Relaxed structures from a DFT study of atomic H adsorbed on bare α-Al2O3(1-102)

They can include metastable forms and reference structures, such as a clean host or a free molecule. Learned potentials proposed many of the starting structures, and made any amorphous part.

A slab (Al60HO90, net moment 1 μB), relaxed in r2SCAN+rVV10 with the first 50 atoms held:
151
Lattice="10.7983 0 0 0.6738 11.2722 0 0 0 26" pbc="T T F"
O 1.942 0.214 5
O 6.597 0.615 5
O 8.556 2.468 5
O 2.412 2.869 5
O 4.371 4.723 5
O 9.026 5.123 5
O 10.985 6.977 5
O 4.841 7.378 5
O 6.8 9.231 5
O 0.657 9.632 5
Al 8.32 0.701 5.405
Al 1.066 1.7 5.405
Al 4.136 2.955 5.405
Al 7.68 3.955 5.405
Al 10.749 5.21 5.405
Al 3.495 6.209 5.405
Al 6.565 7.464 5.405
Al 10.109 8.464 5.405
Al 2.38 9.719 5.405
Al 5.924 10.718 5.405
O 10.227 0.906 5.92
O 4.373 1.151 5.92
O 6.042 3.16 5.92
O 10.987 3.405 5.92
O 1.858 5.415 5.92
O 6.802 5.66 5.92
O 8.472 7.669 5.92
O 2.618 7.914 5.92
O 4.287 9.924 5.92
O 9.231 10.169 5.92
Al 2.884 0.315 6.686
Al 6.163 1.457 6.686
Al 9.498 2.569 6.686
Al 1.978 3.712 6.686
Al 5.314 4.824 6.686
Al 8.592 5.966 6.686
Al 1.129 7.078 6.686
Al 4.408 8.221 6.686
Al 7.743 9.333 6.686
Al 11.021 10.475 6.686
O 7.975 1.323 7.135
O 1.775 1.754 7.135
O 3.791 3.577 7.135
O 8.389 4.008 7.135
O 10.404 5.831 7.135
O 4.204 6.263 7.135
O 6.22 8.086 7.135
O 10.818 8.517 7.135
O 2.035 10.34 7.135
O 6.633 10.772 7.135
O 5.485 1.724 8.413
O 10.09 2.152 8.405
O 1.306 3.982 8.407
O 5.908 4.405 8.414
O 7.914 6.231 8.412
O 1.727 6.661 8.413
O 3.734 8.491 8.413
O 8.339 8.914 8.411
O 10.345 10.742 8.411
O 4.152 11.172 8.414
Al 8.595 0.927 8.805
Al 1.095 2.055 8.794
Al 4.412 3.182 8.804
Al 7.72 4.308 8.805
Al 11.02 5.434 8.803
Al 3.537 6.56 8.806
Al 6.841 7.688 8.804
Al 10.149 8.812 8.805
Al 2.65 9.947 8.803
Al 5.964 11.073 8.804
O 7.094 0.096 9.499
O 1.234 0.351 9.503
O 2.911 2.355 9.503
O 7.843 2.599 9.492
O 9.525 4.603 9.496
O 3.665 4.853 9.508
O 5.344 6.857 9.499
O 10.277 7.103 9.5
O 1.157 9.114 9.496
O 6.094 9.365 9.497
Al 3.036 0.648 10.193
Al 6.356 1.769 10.196
Al 9.631 2.9 10.2
Al 2.174 4.021 10.187
Al 5.485 5.15 10.197
Al 8.776 6.266 10.202
Al 1.284 7.406 10.19
Al 4.6 8.535 10.185
Al 7.903 9.661 10.189
Al 11.202 10.789 10.192
O 0.656 2.808 10.546
O 4.845 0.545 10.586
O 9.459 0.972 10.58
O 5.271 3.221 10.587
O 7.289 5.039 10.594
O 1.097 5.473 10.585
O 3.098 7.313 10.579
O 7.704 7.731 10.582
O 9.709 9.56 10.58
O 3.516 9.994 10.584
O 2.355 0.971 11.875
O 6.959 1.377 11.869
O 9.005 3.168 11.874
O 2.774 3.576 11.897
O 4.794 5.441 11.86
O 9.402 5.868 11.866
O 0.612 7.708 11.854
O 5.216 8.136 11.856
O 7.236 9.954 11.857
O 1.032 10.381 11.858
Al 1.182 2.392 12.227
Al 5.47 0.121 12.293
Al 8.816 1.314 12.338
Al 4.606 3.489 12.311
Al 7.934 4.573 12.339
Al 0.396 5.733 12.303
Al 3.708 6.901 12.297
Al 7.034 7.994 12.311
Al 10.3 9.147 12.307
Al 2.824 10.228 12.296
O 2.212 6.085 13.05
O 10.608 1.51 13.062
O 4.687 1.791 13.089
O 6.38 3.79 13.089
O 0.605 4.032 13.069
O 7.149 6.296 13.073
O 8.82 8.307 13.076
O 2.968 8.555 13.076
O 4.634 10.557 13.051
O 9.579 10.819 13.077
Al 3.119 0.918 13.553
Al 6.62 1.985 13.602
Al 2.429 4.335 13.553
Al 5.524 5.5 13.584
Al 9.048 6.498 13.597
Al 1.321 7.754 13.579
Al 4.876 8.751 13.59
Al 7.948 10.019 13.588
Al 0.677 11.006 13.596
O 6.367 0.219 13.989
O 8.327 2.069 14.019
Al 9.753 3.227 14.003
O 4.141 4.335 13.987
O 8.806 4.747 14.017
O 10.783 6.578 13.981
O 4.639 6.985 13.987
O 6.595 8.848 13.991
O 11.253 9.241 13.992
O 2.416 11.102 14.002
O 2.243 2.455 14.155
H 1.488 2.325 14.776

A slab (Al60HO90, net moment 1 μB), relaxed in r2SCAN+rVV10 with the first 50 atoms held:
151
Lattice="10.7983 0 0 0.6738 11.2722 0 0 0 26" pbc="T T F"
O 1.942 0.214 5
O 6.597 0.615 5
O 8.556 2.468 5
O 2.412 2.869 5
O 4.371 4.723 5
O 9.026 5.123 5
O 10.985 6.977 5
O 4.841 7.378 5
O 6.8 9.231 5
O 0.657 9.632 5
Al 8.32 0.701 5.405
Al 1.066 1.7 5.405
Al 4.136 2.955 5.405
Al 7.68 3.955 5.405
Al 10.749 5.21 5.405
Al 3.495 6.209 5.405
Al 6.565 7.464 5.405
Al 10.109 8.464 5.405
Al 2.38 9.719 5.405
Al 5.924 10.718 5.405
O 10.227 0.906 5.92
O 4.373 1.151 5.92
O 6.042 3.16 5.92
O 10.987 3.405 5.92
O 1.858 5.415 5.92
O 6.802 5.66 5.92
O 8.472 7.669 5.92
O 2.618 7.914 5.92
O 4.287 9.924 5.92
O 9.231 10.169 5.92
Al 2.884 0.315 6.686
Al 6.163 1.457 6.686
Al 9.498 2.569 6.686
Al 1.978 3.712 6.686
Al 5.314 4.824 6.686
Al 8.592 5.966 6.686
Al 1.129 7.078 6.686
Al 4.408 8.221 6.686
Al 7.743 9.333 6.686
Al 11.021 10.475 6.686
O 7.975 1.323 7.135
O 1.775 1.754 7.135
O 3.791 3.577 7.135
O 8.389 4.008 7.135
O 10.404 5.831 7.135
O 4.204 6.263 7.135
O 6.22 8.086 7.135
O 10.818 8.517 7.135
O 2.035 10.34 7.135
O 6.633 10.772 7.135
O 5.484 1.727 8.413
O 10.091 2.151 8.412
O 1.305 3.977 8.411
O 5.906 4.404 8.414
O 7.916 6.232 8.41
O 1.726 6.659 8.412
O 3.734 8.491 8.41
O 8.341 8.915 8.41
O 10.345 10.745 8.412
O 4.154 11.172 8.413
Al 8.59 0.927 8.804
Al 1.105 2.062 8.802
Al 4.404 3.184 8.807
Al 7.717 4.309 8.803
Al 11.028 5.43 8.803
Al 3.534 6.559 8.805
Al 6.838 7.685 8.803
Al 10.151 8.813 8.804
Al 2.654 9.946 8.801
Al 5.964 11.071 8.804
O 7.095 0.097 9.497
O 1.236 0.351 9.501
O 2.91 2.354 9.51
O 7.845 2.601 9.498
O 9.525 4.603 9.495
O 3.658 4.852 9.511
O 5.342 6.854 9.497
O 10.28 7.106 9.496
O 1.159 9.115 9.495
O 6.094 9.362 9.496
Al 3.037 0.647 10.195
Al 6.344 1.779 10.191
Al 9.647 2.898 10.189
Al 2.177 4.021 10.229
Al 5.468 5.144 10.2
Al 8.786 6.273 10.191
Al 1.284 7.405 10.193
Al 4.599 8.529 10.184
Al 7.904 9.659 10.183
Al 11.209 10.787 10.186
O 4.849 0.542 10.582
O 9.461 0.971 10.588
O 0.659 2.802 10.57
O 5.256 3.224 10.594
O 7.279 5.048 10.58
O 1.092 5.474 10.585
O 3.097 7.313 10.575
O 7.707 7.731 10.578
O 9.712 9.563 10.579
O 3.518 9.991 10.58
O 2.368 0.958 11.877
O 6.967 1.37 11.857
O 8.988 3.183 11.865
O 2.739 3.59 11.943
O 4.788 5.442 11.861
O 9.403 5.869 11.855
O 0.616 7.716 11.852
O 5.219 8.133 11.852
O 7.242 9.954 11.854
O 1.034 10.395 11.855
Al 5.479 0.121 12.287
Al 8.786 1.242 12.313
Al 1.261 2.437 12.276
Al 4.538 3.507 12.336
Al 7.874 4.628 12.305
Al 0.424 5.72 12.317
Al 3.694 6.885 12.297
Al 7.03 7.998 12.302
Al 10.305 9.135 12.305
Al 2.827 10.222 12.287
O 2.201 6.091 13.041
O 4.649 10.547 13.046
O 10.613 1.547 13.107
O 4.705 1.784 13.078
O 6.389 3.792 13.065
O 0.524 4.004 13.084
O 7.146 6.299 13.061
O 8.816 8.308 13.071
O 2.972 8.557 13.071
O 9.585 10.81 13.072
Al 3.151 0.887 13.54
Al 6.622 2.003 13.585
Al 9.687 3.259 13.611
Al 5.521 5.497 13.59
Al 9.053 6.499 13.582
Al 1.327 7.746 13.589
Al 4.872 8.74 13.585
Al 7.945 10.008 13.59
Al 0.691 11.003 13.583
Al 2.409 4.439 13.938
O 6.39 0.226 13.983
O 8.35 2.073 13.992
O 4.192 4.325 14.007
O 8.8 4.738 13.992
O 10.772 6.584 13.972
O 4.636 6.982 13.983
O 6.592 8.844 13.988
O 11.256 9.242 13.988
O 2.424 11.088 14.001
O 2.277 2.395 14.144
H 1.678 2.225 14.883

A slab (Al60HO90, net moment 1 μB), relaxed in r2SCAN+rVV10 with the first 50 atoms held:
151
Lattice="10.7983 0 0 0.6738 11.2722 0 0 0 26" pbc="T T F"
O 1.942 0.214 5
O 6.597 0.615 5
O 8.556 2.468 5
O 2.412 2.869 5
O 4.371 4.723 5
O 9.026 5.123 5
O 10.985 6.977 5
O 4.841 7.378 5
O 6.8 9.231 5
O 0.657 9.632 5
Al 8.32 0.701 5.405
Al 1.066 1.7 5.405
Al 4.136 2.955 5.405
Al 7.68 3.955 5.405
Al 10.749 5.21 5.405
Al 3.495 6.209 5.405
Al 6.565 7.464 5.405
Al 10.109 8.464 5.405
Al 2.38 9.719 5.405
Al 5.924 10.718 5.405
O 10.227 0.906 5.92
O 4.373 1.151 5.92
O 6.042 3.16 5.92
O 10.987 3.405 5.92
O 1.858 5.415 5.92
O 6.802 5.66 5.92
O 8.472 7.669 5.92
O 2.618 7.914 5.92
O 4.287 9.924 5.92
O 9.231 10.169 5.92
Al 2.884 0.315 6.686
Al 6.163 1.457 6.686
Al 9.498 2.569 6.686
Al 1.978 3.712 6.686
Al 5.314 4.824 6.686
Al 8.592 5.966 6.686
Al 1.129 7.078 6.686
Al 4.408 8.221 6.686
Al 7.743 9.333 6.686
Al 11.021 10.475 6.686
O 7.975 1.323 7.135
O 1.775 1.754 7.135
O 3.791 3.577 7.135
O 8.389 4.008 7.135
O 10.404 5.831 7.135
O 4.204 6.263 7.135
O 6.22 8.086 7.135
O 10.818 8.517 7.135
O 2.035 10.34 7.135
O 6.633 10.772 7.135
O 5.488 1.726 8.41
O 10.095 2.151 8.413
O 1.301 3.978 8.413
O 5.911 4.407 8.411
O 7.917 6.235 8.412
O 1.724 6.66 8.412
O 3.731 8.488 8.412
O 8.339 8.915 8.413
O 10.345 10.742 8.413
O 4.152 11.17 8.41
Al 8.594 0.927 8.804
Al 1.106 2.051 8.805
Al 4.408 3.181 8.803
Al 7.721 4.306 8.804
Al 11.023 5.436 8.804
Al 3.533 6.56 8.804
Al 6.838 7.691 8.804
Al 10.148 8.816 8.804
Al 2.654 9.945 8.805
Al 5.96 11.07 8.802
O 7.097 0.096 9.497
O 1.234 0.346 9.501
O 2.912 2.349 9.499
O 7.85 2.599 9.499
O 9.527 4.604 9.498
O 3.662 4.853 9.498
O 5.341 6.859 9.496
O 10.277 7.109 9.498
O 1.155 9.114 9.499
O 6.093 9.364 9.499
Al 3.036 0.644 10.198
Al 6.353 1.768 10.187
Al 9.658 2.896 10.194
Al 2.164 4.021 10.194
Al 5.471 5.153 10.187
Al 8.781 6.278 10.191
Al 1.284 7.407 10.193
Al 4.594 8.531 10.191
Al 7.898 9.662 10.192
Al 11.21 10.785 10.195
O 4.849 0.544 10.571
O 9.458 0.969 10.585
O 0.668 2.793 10.589
O 5.276 3.226 10.577
O 7.28 5.054 10.582
O 1.087 5.478 10.584
O 3.093 7.306 10.582
O 7.703 7.735 10.584
O 9.706 9.563 10.586
O 3.515 9.987 10.58
O 2.382 0.934 11.878
O 6.97 1.361 11.861
O 8.985 3.193 11.862
O 2.783 3.627 11.862
O 4.799 5.449 11.856
O 9.398 5.881 11.861
O 0.614 7.705 11.862
O 5.216 8.13 11.857
O 7.226 9.965 11.864
O 1.025 10.393 11.866
Al 5.432 0.129 12.286
Al 8.784 1.235 12.311
Al 1.275 2.366 12.32
Al 4.592 3.497 12.297
Al 7.879 4.637 12.306
Al 0.413 5.742 12.312
Al 3.687 6.886 12.307
Al 7.024 7.997 12.308
Al 10.301 9.144 12.312
Al 2.845 10.268 12.312
O 4.728 1.796 13.036
O 4.634 10.543 13.043
O 10.57 1.54 13.083
O 6.389 3.805 13.066
O 0.534 4.04 13.079
O 2.201 6.05 13.075
O 7.147 6.299 13.076
O 8.811 8.307 13.076
O 2.961 8.552 13.073
O 9.562 10.808 13.085
Al 6.616 2.012 13.573
Al 9.695 3.247 13.591
Al 2.44 4.245 13.594
Al 5.51 5.502 13.586
Al 9.053 6.503 13.591
Al 1.325 7.759 13.589
Al 4.863 8.752 13.584
Al 7.93 10.009 13.591
Al 0.687 11.009 13.598
Al 3.106 0.984 13.66
O 6.361 0.234 14.014
O 8.337 2.08 13.991
O 2.209 2.481 14.002
O 4.166 4.332 13.991
O 8.818 4.734 13.994
O 10.776 6.59 13.995
O 4.632 6.987 13.991
O 6.586 8.847 13.998
O 11.241 9.243 13.997
O 2.409 11.089 14.004
H 4.587 0.479 15.06
